Relaxed surfaces of Mg2SiO4 (Fd-3m)

Miller indices refer to the conventional cell with roughly a = 8.1 Å. A slab's termination, or an adsorbate's site, needn't be the most stable one. Unless it was free, the lattice is the bulk crystal's, which may come from another functional.

A (100) slab (12 Mg, 24 O and 6 Si atoms), relaxed in r2SCAN:
42
Lattice="5.7001 0 0 0 5.7001 0 0 0 26.4117" pbc="T T F"
O 0.208 2.781 7.034
O 2.642 2.781 7.034
Mg 4.275 2.782 7.659
Si 1.425 2.782 8.016
O 1.425 1.369 9.048
O 1.425 4.194 9.048
Mg 2.882 5.632 9.149
Mg 5.668 5.632 9.149
O 4.275 1.466 9.242
O 4.275 4.097 9.242
Si 4.275 2.782 10.268
Mg 1.425 4.215 11.15
Mg 1.425 1.348 11.15
O 2.898 2.782 11.171
O 5.653 2.782 11.171
O 2.927 5.632 11.223
O 5.624 5.632 11.223
Si 4.275 5.632 12.202
O 1.425 1.287 13.249
O 4.275 1.287 13.162
Mg 0 2.782 13.206
Mg 2.85 2.782 13.206
O 1.425 4.276 13.249
O 4.275 4.276 13.163
Si 1.425 5.632 14.21
O 0.047 2.782 15.24
O 2.803 2.782 15.24
O 0.076 5.632 15.188
O 2.774 5.632 15.188
Mg 4.275 1.348 15.262
Mg 4.275 4.215 15.262
Si 1.425 2.782 16.143
O 1.425 1.466 17.17
O 1.425 4.097 17.17
Mg 0.032 5.632 17.263
Mg 2.818 5.632 17.263
O 4.275 1.369 17.363
O 4.275 4.194 17.364
Si 4.275 2.782 18.396
Mg 1.425 2.782 18.752
O 3.059 2.781 19.377
O 5.492 2.781 19.377

A (100) slab (12 Mg, 24 O and 6 Si atoms), relaxed in r2SCAN:
42
Lattice="5.7001 0 0 0 5.7001 0 0 0 26.5058" pbc="T T F"
Mg 4.181 1.856 6.928
O 2.412 2.544 6.889
O 4.538 0.113 7.333
Si 2.175 2.566 8.461
Mg 0.235 5.335 8.528
O 1.396 1.239 9.041
O 3.757 2.053 9.045
O 1.732 4.055 9.001
Mg 3.245 5.635 9.01
O 4.561 4.319 9.458
Si 4.289 3.027 10.34
O 2.996 0.04 11.212
Mg 1.432 1.349 11.199
O 5.681 2.772 11.162
O 2.905 2.906 11.239
Mg 1.44 4.333 11.216
O 5.686 0.007 11.347
Si 4.319 0.02 12.243
O 4.294 1.373 13.212
Mg 0.012 2.845 13.234
O 4.293 4.345 13.196
O 1.444 1.373 13.293
Mg 2.862 2.845 13.272
O 1.443 4.345 13.31
Si 1.469 0.02 14.263
O 2.836 0.007 15.159
O 0.146 0.04 15.294
Mg 4.282 1.349 15.307
O 2.83 2.772 15.343
O 0.055 2.906 15.267
Mg 4.29 4.333 15.29
Si 1.439 3.027 16.166
O 1.711 4.319 17.048
O 4.246 1.239 17.464
O 0.907 2.053 17.461
O 4.582 4.055 17.505
Mg 0.395 5.635 17.496
Si 5.025 2.566 18.045
Mg 3.085 5.335 17.978
O 1.688 0.113 19.173
Mg 1.331 1.856 19.578
O 5.262 2.544 19.616

A (211) slab (28 Mg, 56 O and 14 Si atoms), relaxed in r2SCAN:
98
Lattice="5.7001 0 0 0 13.9623 0 0 0 25.9151" pbc="T T F"
O 4.74 11.021 6.415
Mg 5.53 12.709 6.746
O 5.102 8.523 7.249
O 4.42 0.076 7.426
O 3.496 6.391 7.637
Si 4.552 10.092 7.669
Mg 1.372 8.942 7.958
O 1.309 13.04 7.971
Mg 2.126 5.071 8.05
Si 4.672 7.247 8.24
O 0.531 6.499 8.312
O 3.041 9.977 8.333
Mg 2.898 0.129 8.519
O 2.955 3.477 8.748
O 0.59 3.717 8.68
O 0.095 10.357 8.754
Mg 5.665 0.329 8.854
Mg 1.365 11.763 9.441
Mg 4.635 3.431 9.46
O 1.566 1.309 9.565
Si 1.681 2.941 9.61
O 4.39 8.015 9.69
O 1.432 8.202 9.804
O 4.39 1.419 9.873
Si 1.124 6.597 9.941
O 2.517 5.867 10.287
O 2.977 12.756 10.322
Mg 2.91 9.347 10.415
O 5.632 12.821 10.456
Mg 0.063 9.393 10.58
O 5.592 5.856 10.657
O 1.518 3.431 11.196
O 4.286 10.563 11.226
Si 4.282 12.244 11.206
Mg 1.539 13.947 11.223
O 1.494 10.57 11.312
O 4.351 3.385 11.431
Mg 4.162 6.941 11.38
Si 4.353 1.714 11.457
Mg 2.869 4.65 12.042
O 2.968 1.148 12.146
O 0.053 1.163 12.134
Mg 0.016 4.678 12.192
O 0.094 8.121 12.245
O 2.782 8.131 12.196
O 4.241 12.762 12.79
Si 1.452 11.065 12.89
O 1.477 12.722 12.926
Mg 1.506 2.327 12.958
O 1.477 5.895 12.989
Si 1.452 7.551 13.025
Mg 4.265 9.308 12.958
O 4.241 5.854 13.125
O 0.094 10.495 13.67
O 2.782 10.486 13.719
Mg 0.016 13.938 13.723
O 0.053 3.491 13.781
O 2.968 3.506 13.769
Mg 2.869 0.004 13.873
O 4.351 1.269 14.484
Si 4.353 2.94 14.458
Mg 4.162 11.675 14.536
O 1.494 8.046 14.603
O 1.518 1.223 14.719
Mg 1.539 4.669 14.693
Si 4.282 6.373 14.709
O 4.286 8.054 14.689
Mg 0.063 9.223 15.335
O 5.592 12.76 15.258
O 5.632 5.795 15.46
Mg 2.91 9.27 15.5
O 2.977 5.86 15.593
O 2.517 12.749 15.628
O 4.39 3.235 16.042
Si 1.124 12.019 15.974
O 1.432 10.415 16.111
O 4.39 10.602 16.225
Si 1.681 1.713 16.305
O 1.566 3.345 16.35
Mg 4.635 1.223 16.455
Mg 1.365 6.854 16.474
Mg 5.665 4.325 17.061
O 0.59 0.937 17.235
O 2.955 1.177 17.168
O 0.095 8.26 17.161
Mg 2.898 4.525 17.396
O 3.041 8.639 17.582
O 0.531 12.118 17.603
Si 4.672 11.37 17.675
O 1.309 5.576 17.944
Mg 2.126 13.545 17.865
Mg 1.372 9.674 17.957
Si 4.552 8.525 18.246
O 3.496 12.226 18.278
O 4.42 4.578 18.489
O 5.102 10.093 18.666
Mg 5.53 5.907 19.169
O 4.74 7.596 19.5

A (310) slab (32 Mg, 64 O and 16 Si atoms), relaxed in r2SCAN:
112
Lattice="8.0611 0 0 0 12.7458 0 0 0 24.5166" pbc="T T F"
O 6.02 7.392 6.557
O 5.607 12.649 6.859
Mg 5.626 9.097 7.266
Mg 6.456 1.513 7.447
Mg 4.447 6.625 7.379
O 8.056 2.455 7.782
O 5.993 5.381 7.768
O 3.832 8.442 7.777
Si 6.864 6.816 7.938
O 7.61 8.373 8.036
O 5.245 2.697 8.33
Si 5.359 12.069 8.307
O 2.052 3.926 8.385
O 6.003 10.563 8.427
Mg 0.084 10.186 8.524
O 2.021 10.195 8.45
Mg 6.785 3.905 8.718
Mg 3.943 3.953 8.726
Si 1.108 2.704 8.936
O 0.008 6.038 8.897
Si 2.956 9.01 9.044
Mg 2.01 12.113 9.042
O 3.936 12.241 9.045
O 3.875 5.863 9.124
Mg 1.929 5.757 9.178
O 0.104 12.008 9.166
O 6.125 0.505 9.346
O 1.986 1.411 9.464
O 5.885 7.462 9.524
O 2.051 7.767 9.669
Mg 4.403 1.574 9.819
Mg 0.114 7.836 9.861
O 0.093 3.322 10.15
Si 4.907 6.356 10.333
Mg 5.971 9.492 10.295
O 3.965 9.568 10.256
Si 7.193 12.483 10.365
O 3.732 3.288 10.527
O 0.016 9.658 10.505
O 5.92 5.146 10.77
Mg 7.956 5.16 10.99
O 6.127 11.402 11.04
Mg 4.013 11.48 11.012
O 1.928 5.159 11.124
O 1.978 11.47 11.053
O 8.004 0.605 11.49
Mg 2.056 0.76 11.518
O 4.124 0.662 11.609
O 4.002 6.975 11.565
O 7.889 7.04 11.639
Si 2.835 3.885 11.692
Si 1.04 10.246 11.667
Mg 1.868 7.105 11.853
Mg 7.937 2.549 12.12
O 5.933 8.812 12.217
O 5.978 2.428 12.258
O 1.902 2.659 12.299
O 1.948 9.043 12.258
Mg 3.907 8.922 12.396
Mg 5.899 4.366 12.664
Si 5.071 1.225 12.849
Si 6.866 7.586 12.824
O 3.859 4.431 12.877
O 0.093 10.809 12.908
O 8.032 4.497 12.952
Mg 6.086 10.711 12.999
O 3.973 10.866 13.027
O 5.959 6.312 13.393
O 6.008 0.001 13.464
O 2.097 0.069 13.477
Mg 3.926 6.312 13.526
Mg 8.043 12.737 13.505
O 1.889 6.325 13.747
O 4.046 1.814 14.012
O 7.762 8.183 13.99
Mg 1.94 1.979 14.222
Si 0.876 5.115 14.183
Si 3.162 11.734 14.152
O 7.995 1.903 14.26
O 4.123 8.149 14.367
Mg 4.145 3.635 14.656
Mg 0.373 9.897 14.697
O 6.081 3.704 14.848
O 1.855 4.01 14.993
O 6.017 10.061 15.053
O 2.094 10.966 15.171
Mg 5.96 5.714 15.339
O 7.906 5.608 15.393
O 4.135 12.209 15.35
Si 6.987 2.462 15.472
O 7.966 11.976 15.472
Mg 6.041 12.104 15.475
O 4.039 5.433 15.62
Si 5.138 8.767 15.581
Mg 7.974 7.518 15.79
Mg 2.754 7.566 15.798
Mg 4.114 1.285 15.993
O 1.973 0.908 16.089
O 6.051 1.276 16.066
O 6.083 7.545 16.132
O 1.214 8.774 16.187
Si 1.329 12.148 16.21
O 3.579 3.098 16.48
Si 2.834 4.655 16.579
O 7.862 3.029 16.739
O 1.962 6.09 16.748
O 4.025 9.016 16.735
Mg 0.416 4.846 17.138
Mg 2.426 9.958 17.07
Mg 1.595 2.374 17.251
O 1.576 11.568 17.658
O 1.989 4.08 17.959

A (110) slab (32 Mg, 64 O and 16 Si atoms), relaxed in r2SCAN:
112
Lattice="5.7001 0 0 0 16.1223 0 0 0 25.8532" pbc="T T F"
Mg 1.903 9.583 7.106
O 4.928 0.708 7.223
Mg 0.904 1.491 7.18
O 3.512 8.675 7.174
O 2.323 0.203 7.675
O 0.443 8.448 7.706
O 0.987 3.143 8.045
O 1.721 11.088 8.17
Si 3.82 0.894 8.336
Si 4.598 9.09 8.26
O 4.728 10.709 8.325
O 2.426 6.304 8.474
O 0.34 14.305 8.524
O 3.359 2.408 8.606
Mg 2.6 4.254 8.6
O 5.563 6.213 8.679
Si 1.112 7.235 8.729
Mg 0.268 12.304 8.711
O 2.938 14.116 8.703
Si 1.698 15.16 8.749
Mg 3.094 12.175 8.876
Mg 5.642 4.341 9.004
O 4.186 0.202 9.822
Mg 3.976 6.397 9.8
O 4.349 8.399 9.778
Mg 1.601 2.325 9.928
Mg 4.484 14.355 9.916
O 1.44 0.197 9.978
O 1.447 8.321 9.981
O 4.126 4.336 10.144
Mg 1.438 10.413 10.064
O 4.468 12.37 10.228
O 1.445 4.382 10.272
O 1.52 12.417 10.314
O 5.626 2.366 11.305
Mg 5.69 0.304 11.382
Si 4.246 3.308 11.44
Mg 0.034 8.327 11.448
Mg 2.906 8.384 11.422
O 2.997 10.416 11.394
Mg 2.853 0.237 11.469
O 2.916 2.313 11.458
O 0.098 6.313 11.511
O 2.798 6.343 11.469
O 0.002 10.38 11.466
Si 4.366 11.375 11.523
O 0.123 14.371 11.51
Si 1.444 5.372 11.561
Si 1.483 13.41 11.599
O 2.836 14.355 11.566
O 4.299 4.258 12.807
O 4.31 0.364 12.873
Mg 1.428 2.299 12.888
O 1.451 4.392 12.903
Mg 4.309 6.326 12.851
O 1.489 8.288 12.934
O 4.313 8.41 12.875
Mg 1.5 10.365 12.934
O 4.311 12.311 12.885
Mg 4.314 14.397 12.927
O 1.425 0.223 12.975
O 1.473 12.441 12.956
Si 4.279 1.346 14.21
Si 4.35 9.376 14.238
O 2.923 2.278 14.276
O 5.633 2.322 14.281
Mg 2.868 4.286 14.336
Mg 0.034 4.353 14.34
O 2.852 6.34 14.327
Si 1.521 7.34 14.293
O 0.004 10.314 14.291
O 2.993 10.342 14.316
Si 1.395 15.406 14.348
O 0.147 6.388 14.404
Mg 0.026 12.327 14.373
Mg 2.857 12.409 14.444
O 0.074 14.399 14.351
O 2.779 14.47 14.508
O 4.295 0.363 15.507
O 4.376 8.375 15.513
O 1.268 0.313 15.642
O 1.628 8.335 15.587
Mg 4.29 6.371 15.741
O 4.291 4.286 15.789
Mg 1.648 10.324 15.921
O 4.302 12.291 15.855
Mg 4.458 14.426 15.877
Mg 1.138 2.362 15.952
O 1.495 4.367 16.006
O 1.353 12.295 16.006
Mg 2.789 0.308 16.775
Mg 0.253 8.133 16.942
Si 3.965 3.199 17.044
O 2.715 2.179 17.099
Mg 3.13 8.262 17.116
O 0.101 10.078 17.132
Si 4.565 11.13 17.082
Mg 5.455 0.24 17.182
O 0.522 14.511 17.207
O 5.286 2.28 17.294
O 3.207 10.269 17.302
Si 1.753 5.046 17.528
O 1.886 6.666 17.473
Si 0.986 12.998 17.486
O 4.581 7.041 17.645
O 3.846 15.245 17.739
O 3.303 4.409 18.072
O 5.194 12.3 18.151
O 0.675 4.628 18.621
O 2.098 12.818 18.596
Mg 3.775 13.6 18.621
Mg 4.763 5.529 18.698
